Relaxed structures: Pm-3m YZn(110) on Pm-3m TbZn(110)

1 cell of YZn(110) on 1 of TbZn(110), with [001] along [001]; the film is strained by −0.2% and −0.2% in the plane and +0.2% along its normal. The learned potential PET-MAD placed the film on the substrate, for up to three pairs of terminations. DFT then relaxed up to 6 Å on each side of the interface, with the rest of the substrate held and the rest of the film rigid, and the same atoms of each slab alone.

The interface (5 Tb, 5 Y and 10 Zn atoms), relaxed in r2SCAN+rVV10:
20
Lattice="3.5462 0 0 0 5.0151 0 0 0 35.84" pbc="T T F"
Zn 1.771 2.501 6.715
Tb 3.544 5.01 6.652
Zn 1.777 0 9.1
Tb 0.002 2.504 9.158
Tb 0 0 11.652
Zn 1.773 2.508 11.652
Zn 1.774 0.002 14.181
Tb 0.001 2.511 14.168
Zn 1.774 2.518 16.649
Tb 3.545 0.009 16.657
Zn 1.774 0.008 19.192
Y 0.003 2.517 19.178
Y 0 0.015 21.685
Zn 1.774 2.524 21.672
Zn 1.775 0.014 24.212
Y 0.001 2.522 24.212
Y 0.004 0.011 26.705
Zn 1.778 2.521 26.762
Zn 1.772 0.008 29.149
Y 3.545 2.517 29.212

The slab of Pm-3m TbZn(110) alone (5 Tb and 5 Zn atoms), relaxed in r2SCAN+rVV10:
10
Lattice="3.5462 0 0 0 5.0151 0 0 0 23.04" pbc="T T F"
Tb 3.544 5.01 6.514
Zn 1.771 2.501 6.577
Zn 1.777 0 8.963
Tb 0.002 2.504 9.021
Tb 0 0 11.514
Zn 1.773 2.508 11.514
Zn 1.774 0.003 14.039
Tb 0.002 2.51 13.989
Tb 0.001 0.002 16.427
Zn 1.774 2.509 16.42

The strained slab of Pm-3m YZn(110) alone (5 Y and 5 Zn atoms), relaxed in r2SCAN+rVV10:
10
Lattice="3.5462 0 0 0 5.0151 0 0 0 23.04" pbc="T T F"
Y 3.538 2.522 6.513
Zn 1.768 0.014 6.587
Y 3.545 0.009 9.036
Zn 1.774 2.514 8.969
Zn 1.773 0.018 11.527
Y 0 2.525 11.527
Y 0.002 0.015 14.02
Zn 1.776 2.525 14.076
Zn 1.771 0.011 16.464
Y 3.544 2.52 16.526
